Relaxed surfaces of SrMg3Ga2 (C2/m)

Miller indices refer to the conventional cell with roughly a = 16.6 Å, b = 4.5 Å, c = 8.6 Å, beta = 115.3°. A slab's termination, or an adsorbate's site, needn't be the most stable one. Unless it was free, the lattice is the bulk crystal's, which may come from another functional.

A (001) slab (4 Ga, 6 Mg and 2 Sr atoms), relaxed in RPBE:
12
Lattice="4.6188 0 0 2.3094 8.4346 0 0 0 22.1629" pbc="T T F"
Sr 2.309 6.246 8.027
Ga 2.309 0.242 8.242
Mg 2.309 2.766 9.477
Ga 4.619 4.399 9.778
Mg 4.619 0.817 9.866
Mg 4.619 7.109 10.671
Mg 2.309 5.041 11.492
Mg 4.619 2.898 12.297
Ga 2.309 7.751 12.385
Mg 2.309 0.948 12.686
Ga 2.309 3.473 13.92
Sr 4.619 5.903 14.136

A (001) slab with H added as an adsorbate (8 Ga, 1 H, 12 Mg and 4 Sr atoms), relaxed in RPBE with the first 12 atoms held:
25
Lattice="2.3094 8.4346 0 -9.2376 0 0 0 0 22.1629" pbc="T T F"
Sr -6.928 6.246 6.777
Sr -2.309 6.246 6.777
Ga -6.928 0.242 6.992
Ga -2.309 0.242 6.992
Mg -6.928 2.766 8.227
Mg -2.309 2.766 8.227
Ga -4.619 4.399 8.528
Ga 0 4.399 8.528
Mg -4.619 0.817 8.616
Mg 0 0.817 8.616
Mg -4.619 7.109 9.421
Mg 0 7.109 9.421
Mg -6.934 5.077 10.227
Mg -2.31 5.053 10.252
Mg -4.605 2.9 11.048
Mg -0.031 2.886 11.066
Ga -2.317 7.736 11.179
Ga -6.933 7.769 11.161
Mg -2.325 0.925 11.511
Mg -6.915 0.874 11.605
Ga -6.942 3.484 12.513
Ga -2.322 3.487 12.659
Sr -4.675 5.825 12.926
Sr 0.042 5.845 12.908
H -6.892 4.421 13.937

A (001) slab with H added as an adsorbate (8 Ga, 1 H, 12 Mg and 4 Sr atoms), relaxed in RPBE with the first 12 atoms held:
25
Lattice="2.3094 8.4346 0 -9.2376 0 0 0 0 22.1629" pbc="T T F"
Sr -6.928 6.246 6.777
Sr -2.309 6.246 6.777
Ga -6.928 0.242 6.992
Ga -2.309 0.242 6.992
Mg -6.928 2.766 8.227
Mg -2.309 2.766 8.227
Ga -4.619 4.399 8.528
Ga 0 4.399 8.528
Mg -4.619 0.817 8.616
Mg 0 0.817 8.616
Mg -4.619 7.109 9.421
Mg 0 7.109 9.421
Mg -2.32 5.086 10.193
Mg -6.918 5.031 10.268
Mg -4.655 2.887 11.116
Mg 0.02 3.002 11.081
Ga -6.929 7.706 11.145
Ga -2.323 7.837 11.242
Mg -2.243 1.013 11.293
Mg -7.009 1.005 11.393
Ga -2.315 3.514 12.542
Ga -6.943 3.54 12.747
Sr -4.549 5.94 12.906
Sr -0.074 5.976 12.915
H -2.313 7.313 12.956

A (20-1) slab (4 Ga, 6 Mg and 2 Sr atoms), relaxed in RPBE:
12
Lattice="4.6188 0 0 2.3094 9.1772 0 0 0 22.6335" pbc="T T F"
Mg 2.309 4.111 7.875
Ga 4.619 5.073 9.013
Mg 4.619 2.181 9.283
Sr 2.309 7.556 9.733
Ga 2.309 0.873 10.356
Mg 2.309 3.708 10.806
Mg 4.619 5.469 11.828
Ga 4.619 8.305 12.277
Sr 4.619 1.621 12.9
Mg 2.309 6.996 13.35
Ga 2.309 4.104 13.621
Mg 4.619 5.066 14.759

A (20-1) slab with H added as an adsorbate (8 Ga, 1 H, 12 Mg and 4 Sr atoms), relaxed in RPBE with the first 12 atoms held:
25
Lattice="9.2376 0 0 2.3094 9.1772 0 0 0 22.6335" pbc="T T F"
Mg 2.309 4.111 6.625
Mg 6.928 4.111 6.625
Ga 4.619 5.073 7.763
Ga 9.238 5.073 7.763
Mg 4.619 2.181 8.033
Mg 9.238 2.181 8.033
Sr 2.309 7.556 8.483
Sr 6.928 7.556 8.483
Ga 2.309 0.873 9.106
Ga 6.928 0.873 9.106
Mg 2.309 3.708 9.556
Mg 6.928 3.708 9.556
Mg 4.628 5.45 10.607
Mg 9.23 5.476 10.565
Ga 4.515 8.277 11.041
Ga 9.197 8.288 11.023
Sr 4.581 1.579 11.629
Sr 9.176 1.635 11.62
Mg 2.237 6.954 12.129
Mg 6.924 6.998 12.118
Ga 2.26 4.055 12.359
Ga 6.879 4.101 12.385
H 5.623 8.647 12.366
Mg 4.551 4.972 13.543
Mg 9.199 5.055 13.519

A (20-1) slab with H added as an adsorbate (8 Ga, 1 H, 12 Mg and 4 Sr atoms), relaxed in RPBE with the first 12 atoms held:
25
Lattice="9.2376 0 0 2.3094 9.1772 0 0 0 22.6335" pbc="T T F"
Mg 2.309 4.111 6.625
Mg 6.928 4.111 6.625
Ga 4.619 5.073 7.763
Ga 9.238 5.073 7.763
Mg 4.619 2.181 8.033
Mg 9.238 2.181 8.033
Sr 2.309 7.556 8.483
Sr 6.928 7.556 8.483
Ga 2.309 0.873 9.106
Ga 6.928 0.873 9.106
Mg 2.309 3.708 9.556
Mg 6.928 3.708 9.556
Mg 4.612 5.423 10.625
Mg 9.235 5.453 10.551
Ga 4.618 8.259 11.041
Ga 9.217 8.298 11.035
Sr 9.303 1.556 11.64
Sr 4.551 1.567 11.655
Mg 2.25 6.914 12.081
Mg 6.977 6.893 12.09
H 2.298 0.151 12.381
Ga 6.923 4.002 12.375
Ga 2.313 4.068 12.373
Mg 9.225 5.008 13.501
Mg 4.63 4.981 13.552

A (20-1) slab with H added as an adsorbate (8 Ga, 1 H, 12 Mg and 4 Sr atoms), relaxed in RPBE with the first 12 atoms held:
25
Lattice="9.2376 0 0 2.3094 9.1772 0 0 0 22.6335" pbc="T T F"
Mg 2.309 4.111 6.625
Mg 6.928 4.111 6.625
Ga 4.619 5.073 7.763
Ga 9.238 5.073 7.763
Mg 4.619 2.181 8.033
Mg 9.238 2.181 8.033
Sr 2.309 7.556 8.483
Sr 6.928 7.556 8.483
Ga 2.309 0.873 9.106
Ga 6.928 0.873 9.106
Mg 2.309 3.708 9.556
Mg 6.928 3.708 9.556
Mg 4.559 5.502 10.584
Mg 9.271 5.452 10.606
Ga 9.24 8.328 10.975
Ga 4.588 8.345 11.065
Sr 4.646 1.68 11.663
Sr 9.281 1.712 11.686
Mg 6.9 7.005 12.077
Ga 2.354 4.14 12.284
Ga 7.071 4.151 12.433
Mg 2.251 7.097 12.368
Mg 4.676 5.037 13.492
Mg 9.387 5.387 13.585
H 10.318 6.969 14.017

A (001) slab (8 Ga, 12 Mg and 4 Sr atoms), relaxed in r2SCAN:
24
Lattice="4.5375 0 0 2.2687 8.2448 0 0 0 29.7752" pbc="T T F"
Sr 2.269 6.142 8.043
Ga 2.269 0.178 8.507
Mg 2.269 2.778 9.29
Ga 4.537 4.284 9.632
Mg 4.537 0.85 9.946
Mg 4.537 6.829 10.771
Mg 2.269 4.943 11.46
Mg 4.537 3.022 12.146
Mg 2.269 0.967 12.413
Ga 2.269 7.603 12.445
Ga 2.269 3.379 13.703
Sr 4.537 5.857 14.393
Sr 4.537 1.395 15.383
Ga 2.269 3.874 16.072
Ga 4.537 7.895 17.33
Mg 2.269 6.285 17.362
Mg 4.537 4.23 17.629
Mg 2.269 2.309 18.315
Mg 4.537 0.423 19.005
Mg 4.537 6.403 19.83
Ga 4.537 2.969 20.143
Mg 2.269 4.474 20.486
Ga 2.269 7.074 21.268
Sr 2.269 1.11 21.732

A (001) slab with Cl added as an adsorbate (1 Cl, 16 Ga, 24 Mg and 8 Sr atoms), relaxed in r2SCAN with the first 24 atoms held:
49
Lattice="2.2687 8.2448 0 -9.0749 0 0 0 0 29.7752" pbc="T T F"
Sr -6.806 6.142 6.793
Sr -2.269 6.142 6.793
Ga -6.806 0.178 7.257
Ga -2.269 0.178 7.257
Mg -6.806 2.778 8.04
Mg -2.269 2.778 8.04
Ga -4.537 4.284 8.382
Ga 0 4.284 8.382
Mg -4.537 0.85 8.696
Mg 0 0.85 8.696
Mg -4.537 6.829 9.521
Mg 0 6.829 9.521
Mg -6.806 4.943 10.21
Mg -2.269 4.943 10.21
Mg -4.537 3.022 10.896
Mg 0 3.022 10.896
Mg -6.806 0.967 11.163
Mg -2.269 0.967 11.163
Ga -6.806 7.603 11.195
Ga -2.269 7.603 11.195
Ga -6.806 3.379 12.453
Ga -2.269 3.379 12.453
Sr -4.537 5.857 13.143
Sr 0 5.857 13.143
Sr -4.538 1.418 14.139
Sr -0.01 1.405 14.108
Ga -6.792 3.909 14.816
Ga -2.289 3.886 14.815
Mg -2.269 6.295 16.088
Ga -4.547 7.897 16.082
Mg -6.832 6.286 16.233
Ga -0.004 7.908 16.152
Mg 0 4.191 16.319
Mg -4.545 4.251 16.396
Mg -6.748 2.313 17.046
Mg -2.332 2.366 17.104
Mg -0.009 0.627 17.633
Mg -4.529 0.388 17.816
Mg -0.147 6.252 18.622
Mg -4.441 6.425 18.572
Ga -4.542 2.884 18.937
Ga -0.048 3.089 18.856
Mg -6.759 4.418 19.196
Mg -2.369 4.436 19.431
Ga -6.843 7.034 19.501
Ga -2.292 7.102 20.112
Sr -2.096 1.03 20.676
Sr -7.019 1.089 20.673
Cl -0.017 1.075 22.589

A (001) slab with Cl added as an adsorbate (1 Cl, 16 Ga, 24 Mg and 8 Sr atoms), relaxed in r2SCAN with the first 24 atoms held:
49
Lattice="2.2687 8.2448 0 -9.0749 0 0 0 0 29.7752" pbc="T T F"
Sr -6.806 6.142 6.793
Sr -2.269 6.142 6.793
Ga -6.806 0.178 7.257
Ga -2.269 0.178 7.257
Mg -6.806 2.778 8.04
Mg -2.269 2.778 8.04
Ga -4.537 4.284 8.382
Ga 0 4.284 8.382
Mg -4.537 0.85 8.696
Mg 0 0.85 8.696
Mg -4.537 6.829 9.521
Mg 0 6.829 9.521
Mg -6.806 4.943 10.21
Mg -2.269 4.943 10.21
Mg -4.537 3.022 10.896
Mg 0 3.022 10.896
Mg -6.806 0.967 11.163
Mg -2.269 0.967 11.163
Ga -6.806 7.603 11.195
Ga -2.269 7.603 11.195
Ga -6.806 3.379 12.453
Ga -2.269 3.379 12.453
Sr -4.537 5.857 13.143
Sr 0 5.857 13.143
Sr -4.548 1.406 14.115
Sr 0 1.428 14.165
Ga -6.816 3.908 14.814
Ga -2.276 3.914 14.806
Mg -6.776 6.31 16.101
Ga -4.55 7.968 16.232
Mg -4.524 4.164 16.306
Mg -0.032 4.288 16.285
Mg -2.336 6.28 16.302
Ga -0.023 7.829 16.297
Mg -2.211 2.339 17.039
Mg -6.873 2.51 17.201
Mg -4.587 0.653 17.659
Mg 0.023 0.424 17.848
Mg -4.703 6.131 18.651
Mg 0.144 6.091 18.698
Ga 0.006 3.04 18.837
Ga -4.602 3.094 18.881
Mg -2.284 4.401 19.286
Ga -2.26 7.042 19.568
Ga -6.831 7.039 20.044
Mg -6.822 4.329 20.198
Sr -2.298 1.039 20.397
Sr -6.794 0.967 20.539
Cl -6.847 3.159 22.307

A (001) slab with OH added as an adsorbate (16 Ga, 1 H, 24 Mg, 1 O and 8 Sr atoms), relaxed in r2SCAN with the first 24 atoms held:
50
Lattice="2.2687 8.2448 0 -9.0749 0 0 0 0 29.7752" pbc="T T F"
Sr -6.806 6.142 6.793
Sr -2.269 6.142 6.793
Ga -6.806 0.178 7.257
Ga -2.269 0.178 7.257
Mg -6.806 2.778 8.04
Mg -2.269 2.778 8.04
Ga -4.537 4.284 8.382
Ga 0 4.284 8.382
Mg -4.537 0.85 8.696
Mg 0 0.85 8.696
Mg -4.537 6.829 9.521
Mg 0 6.829 9.521
Mg -6.806 4.943 10.21
Mg -2.269 4.943 10.21
Mg -4.537 3.022 10.896
Mg 0 3.022 10.896
Mg -6.806 0.967 11.163
Mg -2.269 0.967 11.163
Ga -6.806 7.603 11.195
Ga -2.269 7.603 11.195
Ga -6.806 3.379 12.453
Ga -2.269 3.379 12.453
Sr -4.537 5.857 13.143
Sr 0 5.857 13.143
Sr -4.554 1.4 14.108
Sr 0.005 1.432 14.179
Ga -6.821 3.907 14.814
Ga -2.276 3.91 14.809
Mg -6.763 6.321 16.054
Ga -4.558 7.974 16.202
Mg -4.524 4.154 16.308
Mg -0.037 4.324 16.298
Mg -2.357 6.278 16.321
Ga -0.024 7.781 16.377
Mg -2.188 2.303 17.024
Mg -6.893 2.517 17.208
Mg -4.613 0.672 17.633
Mg 0.053 0.351 17.916
Mg -4.733 6.143 18.663
Ga 0.005 3.015 18.832
Mg 0.247 6.036 18.771
Ga -4.591 3.096 18.867
Mg -2.275 4.396 19.234
Ga -2.222 7.035 19.502
Ga -6.795 7.027 20.227
Mg -6.732 4.289 20.312
Sr -2.287 1.022 20.357
Sr -6.768 1.014 20.595
O -6.81 3.036 21.814
H -7.174 3.364 22.638

A (001) slab with OH added as an adsorbate (16 Ga, 1 H, 24 Mg, 1 O and 8 Sr atoms), relaxed in r2SCAN with the first 24 atoms held:
50
Lattice="2.2687 8.2448 0 -9.0749 0 0 0 0 29.7752" pbc="T T F"
Sr -6.806 6.142 6.793
Sr -2.269 6.142 6.793
Ga -6.806 0.178 7.257
Ga -2.269 0.178 7.257
Mg -6.806 2.778 8.04
Mg -2.269 2.778 8.04
Ga -4.537 4.284 8.382
Ga 0 4.284 8.382
Mg -4.537 0.85 8.696
Mg 0 0.85 8.696
Mg -4.537 6.829 9.521
Mg 0 6.829 9.521
Mg -6.806 4.943 10.21
Mg -2.269 4.943 10.21
Mg -4.537 3.022 10.896
Mg 0 3.022 10.896
Mg -6.806 0.967 11.163
Mg -2.269 0.967 11.163
Ga -6.806 7.603 11.195
Ga -2.269 7.603 11.195
Ga -6.806 3.379 12.453
Ga -2.269 3.379 12.453
Sr -4.537 5.857 13.143
Sr 0 5.857 13.143
Sr -4.534 1.425 14.142
Sr -0.009 1.402 14.096
Ga -6.789 3.911 14.823
Ga -2.288 3.886 14.82
Mg -2.259 6.315 16.044
Ga -4.55 7.894 16.043
Ga -0.003 7.925 16.148
Mg -6.844 6.297 16.229
Mg 0.002 4.179 16.328
Mg -4.546 4.28 16.405
Mg -6.715 2.297 17.047
Mg -2.355 2.384 17.131
Mg -0.01 0.675 17.601
Mg -4.513 0.355 17.859
Mg -0.214 6.245 18.637
Mg -4.417 6.489 18.556
Ga -0.084 3.129 18.877
Ga -4.554 2.856 18.954
Mg -6.759 4.412 19.183
Ga -6.868 7.022 19.39
Mg -2.427 4.45 19.507
Ga -2.318 7.134 20.22
Sr -1.995 1.012 20.719
Sr -7.17 1.086 20.725
O -0.04 0.947 22.101
H -0.039 0.653 23.014

A (001) slab (16 Ga, 24 Mg and 8 Sr atoms), relaxed in r2SCAN with the first 24 atoms held:
48
Lattice="2.2687 8.2448 0 -9.0749 0 0 0 0 29.7752" pbc="T T F"
Sr -6.806 6.142 6.793
Sr -2.269 6.142 6.793
Ga -6.806 0.178 7.257
Ga -2.269 0.178 7.257
Mg -6.806 2.778 8.04
Mg -2.269 2.778 8.04
Ga -4.537 4.284 8.382
Ga 0 4.284 8.382
Mg -4.537 0.85 8.696
Mg 0 0.85 8.696
Mg -4.537 6.829 9.521
Mg 0 6.829 9.521
Mg -6.806 4.943 10.21
Mg -2.269 4.943 10.21
Mg -4.537 3.022 10.896
Mg 0 3.022 10.896
Mg -6.806 0.967 11.163
Mg -2.269 0.967 11.163
Ga -6.806 7.603 11.195
Ga -2.269 7.603 11.195
Ga -6.806 3.379 12.453
Ga -2.269 3.379 12.453
Sr -4.537 5.857 13.143
Sr 0 5.857 13.143
Sr -4.544 1.416 14.133
Sr -0.006 1.415 14.134
Ga -6.808 3.89 14.823
Ga -2.269 3.889 14.824
Mg -6.813 6.302 16.093
Mg -2.276 6.298 16.116
Ga -4.541 7.905 16.132
Ga -0.005 7.912 16.073
Mg -4.539 4.238 16.379
Mg -0.002 4.243 16.377
Mg -6.813 2.327 17.062
Mg -2.266 2.32 17.06
Mg -4.537 0.456 17.747
Mg -0.007 0.424 17.759
Mg -4.548 6.37 18.635
Mg 0.01 6.426 18.586
Ga -4.541 2.998 18.905
Ga -0.001 2.959 18.888
Mg -2.244 4.482 19.241
Mg -6.829 4.48 19.274
Ga -6.813 7.089 20.024
Ga -2.263 7.089 19.974
Sr -6.805 1.101 20.481
Sr -2.272 1.113 20.491

A (20-1) slab (8 Ga, 12 Mg and 4 Sr atoms), relaxed in r2SCAN:
24
Lattice="4.5375 0 0 2.2687 9.0106 0 0 0 29.5504" pbc="T T F"
Mg 2.269 4.012 7.864
Ga 4.537 4.819 9.085
Mg 4.537 2.03 9.189
Sr 2.269 7.328 9.652
Ga 2.269 0.823 10.236
Mg 2.269 3.585 10.726
Mg 4.537 5.317 11.862
Ga 4.537 8.113 12.016
Sr 4.537 1.592 12.852
Mg 2.269 6.955 13.234
Ga 2.269 4.11 13.452
Mg 4.537 8.375 14.749
Mg 4.537 4.861 14.801
Ga 4.537 0.117 16.098
Mg 2.269 6.282 16.317
Sr 2.269 2.634 16.698
Ga 4.537 5.123 17.534
Mg 4.537 7.92 17.689
Mg 4.537 0.641 18.824
Ga 4.537 3.403 19.315
Sr 2.269 5.909 19.899
Mg 2.269 2.196 20.362
Ga 4.537 8.417 20.465
Mg 4.537 0.215 21.687

A (20-1) slab with Cl added as an adsorbate (1 Cl, 16 Ga, 24 Mg and 8 Sr atoms), relaxed in r2SCAN with the first 26 atoms held:
49
Lattice="9.0749 0 0 2.2687 9.0106 0 0 0 29.5504" pbc="T T F"
Mg 2.269 4.012 6.614
Mg 6.806 4.012 6.614
Ga 4.537 4.819 7.835
Ga 9.075 4.819 7.835
Mg 4.537 2.03 7.939
Mg 9.075 2.03 7.939
Sr 2.269 7.328 8.402
Sr 6.806 7.328 8.402
Ga 2.269 0.823 8.986
Ga 6.806 0.823 8.986
Mg 2.269 3.585 9.476
Mg 6.806 3.585 9.476
Mg 4.537 5.317 10.612
Mg 9.075 5.317 10.612
Ga 4.537 8.113 10.766
Ga 9.075 8.113 10.766
Sr 4.537 1.592 11.602
Sr 9.075 1.592 11.602
Mg 2.269 6.955 11.984
Mg 6.806 6.955 11.984
Ga 2.269 4.11 12.202
Ga 6.806 4.11 12.202
Mg 4.537 8.375 13.499
Mg 9.075 8.375 13.499
Mg 4.537 4.861 13.551
Mg 9.075 4.861 13.551
Ga 4.536 0.132 14.834
Ga 9.074 0.119 14.899
Mg 2.27 6.292 15.077
Mg 6.804 6.304 15.058
Sr 2.251 2.645 15.492
Sr 6.818 2.639 15.491
Ga 4.545 5.133 16.299
Ga 9.071 5.159 16.278
Mg 4.525 7.964 16.439
Mg 9.081 7.96 16.437
Mg 4.534 0.745 17.526
Mg 9.069 0.721 17.68
Ga 9.067 3.53 18.105
Ga 4.535 3.513 18.171
Sr 6.808 6.056 18.663
Sr 2.265 5.957 18.805
Ga 4.588 8.635 19.082
Ga 9.015 8.66 19.076
Mg 2.23 2.336 19.162
Mg 6.842 2.369 19.182
Mg 4.531 0.441 20.402
Mg 2.263 8.86 20.554
Cl 2.235 6.764 21.617

A (20-1) slab with Cl added as an adsorbate (1 Cl, 16 Ga, 24 Mg and 8 Sr atoms), relaxed in r2SCAN with the first 26 atoms held:
49
Lattice="9.0749 0 0 2.2687 9.0106 0 0 0 29.5504" pbc="T T F"
Mg 2.269 4.012 6.614
Mg 6.806 4.012 6.614
Ga 4.537 4.819 7.835
Ga 9.075 4.819 7.835
Mg 4.537 2.03 7.939
Mg 9.075 2.03 7.939
Sr 2.269 7.328 8.402
Sr 6.806 7.328 8.402
Ga 2.269 0.823 8.986
Ga 6.806 0.823 8.986
Mg 2.269 3.585 9.476
Mg 6.806 3.585 9.476
Mg 4.537 5.317 10.612
Mg 9.075 5.317 10.612
Ga 4.537 8.113 10.766
Ga 9.075 8.113 10.766
Sr 4.537 1.592 11.602
Sr 9.075 1.592 11.602
Mg 2.269 6.955 11.984
Mg 6.806 6.955 11.984
Ga 2.269 4.11 12.202
Ga 6.806 4.11 12.202
Mg 4.537 8.375 13.499
Mg 9.075 8.375 13.499
Mg 4.537 4.861 13.551
Mg 9.075 4.861 13.551
Ga 4.535 0.13 14.884
Ga 9.076 0.11 14.864
Mg 2.274 6.281 15.054
Mg 6.798 6.293 15.062
Sr 2.246 2.622 15.453
Sr 6.797 2.626 15.504
Ga 4.54 5.135 16.265
Ga 9.07 5.079 16.279
Mg 9.093 7.893 16.432
Mg 4.531 7.943 16.477
Mg 4.572 0.639 17.641
Mg 9.028 0.671 17.601
Ga 4.52 3.439 18.012
Ga 9.017 3.448 18.149
Sr 2.269 5.945 18.648
Sr 6.818 5.98 18.661
Mg 2.242 2.22 19.104
Ga 9.102 8.478 19.1
Ga 4.594 8.47 19.25
Mg 6.736 2.282 19.381
Mg 9.091 0.14 20.445
Mg 4.624 0.296 20.566
Cl 5.578 2.191 21.652

A (20-1) slab with OH added as an adsorbate (16 Ga, 1 H, 24 Mg, 1 O and 8 Sr atoms), relaxed in r2SCAN with the first 26 atoms held:
50
Lattice="9.0749 0 0 2.2687 9.0106 0 0 0 29.5504" pbc="T T F"
Mg 2.269 4.012 6.614
Mg 6.806 4.012 6.614
Ga 4.537 4.819 7.835
Ga 9.075 4.819 7.835
Mg 4.537 2.03 7.939
Mg 9.075 2.03 7.939
Sr 2.269 7.328 8.402
Sr 6.806 7.328 8.402
Ga 2.269 0.823 8.986
Ga 6.806 0.823 8.986
Mg 2.269 3.585 9.476
Mg 6.806 3.585 9.476
Mg 4.537 5.317 10.612
Mg 9.075 5.317 10.612
Ga 4.537 8.113 10.766
Ga 9.075 8.113 10.766
Sr 4.537 1.592 11.602
Sr 9.075 1.592 11.602
Mg 2.269 6.955 11.984
Mg 6.806 6.955 11.984
Ga 2.269 4.11 12.202
Ga 6.806 4.11 12.202
Mg 4.537 8.375 13.499
Mg 9.075 8.375 13.499
Mg 4.537 4.861 13.551
Mg 9.075 4.861 13.551
Ga 4.535 0.124 14.88
Ga 9.078 0.115 14.868
Mg 2.274 6.281 15.052
Mg 6.796 6.292 15.059
Sr 2.252 2.631 15.455
Sr 6.786 2.635 15.517
Ga 4.537 5.15 16.264
Ga 9.068 5.075 16.287
Mg 9.098 7.899 16.42
Mg 4.531 7.961 16.478
Mg 4.577 0.664 17.624
Mg 9.022 0.699 17.598
Ga 4.52 3.48 18.051
Ga 8.993 3.469 18.19
Sr 2.281 5.967 18.64
Sr 6.818 6.017 18.645
Mg 2.241 2.251 19.11
Ga 9.124 8.491 19.071
Ga 4.62 8.503 19.265
Mg 6.691 2.305 19.486
Mg 9.1 0.163 20.434
Mg 4.68 0.378 20.555
O 5.613 1.979 21.16
H 5.127 2.733 21.506

A (20-1) slab with OH added as an adsorbate (16 Ga, 1 H, 24 Mg, 1 O and 8 Sr atoms), relaxed in r2SCAN with the first 26 atoms held:
50
Lattice="9.0749 0 0 2.2687 9.0106 0 0 0 29.5504" pbc="T T F"
Mg 2.269 4.012 6.614
Mg 6.806 4.012 6.614
Ga 4.537 4.819 7.835
Ga 9.075 4.819 7.835
Mg 4.537 2.03 7.939
Mg 9.075 2.03 7.939
Sr 2.269 7.328 8.402
Sr 6.806 7.328 8.402
Ga 2.269 0.823 8.986
Ga 6.806 0.823 8.986
Mg 2.269 3.585 9.476
Mg 6.806 3.585 9.476
Mg 4.537 5.317 10.612
Mg 9.075 5.317 10.612
Ga 4.537 8.113 10.766
Ga 9.075 8.113 10.766
Sr 4.537 1.592 11.602
Sr 9.075 1.592 11.602
Mg 2.269 6.955 11.984
Mg 6.806 6.955 11.984
Ga 2.269 4.11 12.202
Ga 6.806 4.11 12.202
Mg 4.537 8.375 13.499
Mg 9.075 8.375 13.499
Mg 4.537 4.861 13.551
Mg 9.075 4.861 13.551
Ga 4.536 0.134 14.834
Ga 9.073 0.118 14.908
Mg 2.271 6.288 15.078
Mg 6.804 6.306 15.054
Sr 6.818 2.644 15.499
Sr 2.245 2.652 15.496
Ga 4.551 5.131 16.298
Ga 9.068 5.164 16.275
Mg 4.517 7.967 16.435
Mg 9.086 7.965 16.437
Mg 4.524 0.75 17.518
Mg 9.066 0.74 17.692
Ga 9.068 3.553 18.118
Ga 4.537 3.512 18.181
Sr 6.804 6.081 18.64
Sr 2.28 5.962 18.833
Ga 4.599 8.654 19.071
Ga 8.995 8.703 19.062
Mg 2.222 2.35 19.166
Mg 6.853 2.401 19.205
Mg 4.524 0.496 20.394
Mg 2.274 8.744 20.534
O 2.199 6.903 21.081
H 10.666 6.581 21.749

A (20-1) slab (16 Ga, 24 Mg and 8 Sr atoms), relaxed in r2SCAN with the first 26 atoms held:
48
Lattice="9.0749 0 0 2.2687 9.0106 0 0 0 29.5504" pbc="T T F"
Mg 2.269 4.012 6.614
Mg 6.806 4.012 6.614
Ga 4.537 4.819 7.835
Ga 9.075 4.819 7.835
Mg 4.537 2.03 7.939
Mg 9.075 2.03 7.939
Sr 2.269 7.328 8.402
Sr 6.806 7.328 8.402
Ga 2.269 0.823 8.986
Ga 6.806 0.823 8.986
Mg 2.269 3.585 9.476
Mg 6.806 3.585 9.476
Mg 4.537 5.317 10.612
Mg 9.075 5.317 10.612
Ga 4.537 8.113 10.766
Ga 9.075 8.113 10.766
Sr 4.537 1.592 11.602
Sr 9.075 1.592 11.602
Mg 2.269 6.955 11.984
Mg 6.806 6.955 11.984
Ga 2.269 4.11 12.202
Ga 6.806 4.11 12.202
Mg 4.537 8.375 13.499
Mg 9.075 8.375 13.499
Mg 4.537 4.861 13.551
Mg 9.075 4.861 13.551
Ga 4.537 0.131 14.85
Ga 9.075 0.131 14.851
Mg 2.269 6.299 15.067
Mg 6.807 6.299 15.066
Sr 2.267 2.641 15.451
Sr 6.805 2.641 15.451
Ga 4.541 5.128 16.282
Ga 9.078 5.127 16.283
Mg 4.536 7.919 16.454
Mg 9.074 7.918 16.455
Mg 4.536 0.655 17.575
Mg 9.073 0.655 17.576
Ga 4.532 3.413 18.072
Ga 9.07 3.412 18.073
Sr 2.269 5.916 18.657
Sr 6.803 5.917 18.659
Mg 2.269 2.201 19.121
Mg 6.805 2.202 19.119
Ga 4.534 8.417 19.222
Ga 9.073 8.418 19.224
Mg 4.534 0.215 20.445
Mg 9.072 0.214 20.446

A (100) slab (8 Ga, 12 Mg and 4 Sr atoms), relaxed in r2SCAN:
24
Lattice="4.5375 0 0 0 8.5445 0 0 0 28.525" pbc="T T F"
Ga 0 5.445 7.836
Mg 2.269 7.31 7.852
Sr 0 1.993 8.46
Mg 2.269 4.723 9.084
Mg 0 7.268 9.956
Ga 2.269 0.341 10.145
Ga 2.269 2.698 10.853
Mg 0 4.367 11.118
Mg 2.269 6.74 11.922
Sr 0 1.07 12.793
Mg 2.269 4.09 13.251
Ga 0 6.105 13.359
Ga 2.269 2.034 15.166
Mg 0 4.049 15.274
Sr 2.269 7.069 15.732
Mg 0 1.398 16.603
Mg 2.269 3.771 17.407
Ga 0 5.44 17.672
Ga 0 7.798 18.38
Mg 2.269 0.871 18.569
Mg 0 3.416 19.441
Sr 2.269 6.146 20.065
Mg 0 0.828 20.673
Ga 2.269 2.693 20.689

A (100) slab with Cl added as an adsorbate (1 Cl, 16 Ga, 24 Mg and 8 Sr atoms), relaxed in r2SCAN with the first 24 atoms held:
49
Lattice="-9.0749 0 0 -4.5375 -8.5445 0 0 0 28.525" pbc="T T F"
Ga -9.075 -3.099 6.586
Ga -4.537 -3.099 6.586
Mg -6.806 -1.234 6.602
Mg -2.269 -1.234 6.602
Sr -9.075 -6.552 7.21
Sr -4.537 -6.552 7.21
Mg -6.806 -3.822 7.834
Mg -2.269 -3.822 7.834
Mg -9.075 -1.277 8.706
Mg -4.537 -1.277 8.706
Ga -11.344 -8.204 8.895
Ga -6.806 -8.204 8.895
Ga -11.344 -5.847 9.603
Ga -6.806 -5.847 9.603
Mg -9.075 -4.177 9.868
Mg -4.537 -4.177 9.868
Mg -6.806 -1.805 10.672
Mg -2.269 -1.805 10.672
Sr -9.075 -7.475 11.543
Sr -4.537 -7.475 11.543
Mg -11.344 -4.455 12.001
Mg -6.806 -4.455 12.001
Ga -9.075 -2.44 12.109
Ga -4.537 -2.44 12.109
Ga -11.325 -6.506 13.904
Ga -6.824 -6.506 13.904
Mg -9.075 -4.508 14.037
Mg -4.537 -4.483 14.04
Sr -6.808 -1.497 14.488
Sr -2.267 -1.497 14.488
Mg -4.537 -7.168 15.284
Mg -9.075 -7.184 15.375
Mg -11.358 -4.786 16.192
Mg -6.792 -4.786 16.192
Ga -9.075 -3.102 16.426
Ga -4.537 -3.128 16.468
Ga -9.075 -0.734 16.98
Ga -4.537 -0.795 17.174
Mg -11.366 -7.706 17.316
Mg -6.784 -7.706 17.316
Mg -9.075 -5.182 18.127
Mg -4.537 -5.162 18.255
Sr -6.923 -2.391 18.952
Sr -2.152 -2.391 18.952
Mg -9.075 -7.741 19.42
Ga -11.327 -5.889 19.425
Ga -6.822 -5.889 19.425
Mg -4.537 -7.842 19.472
Cl -9.075 -1.368 20.809
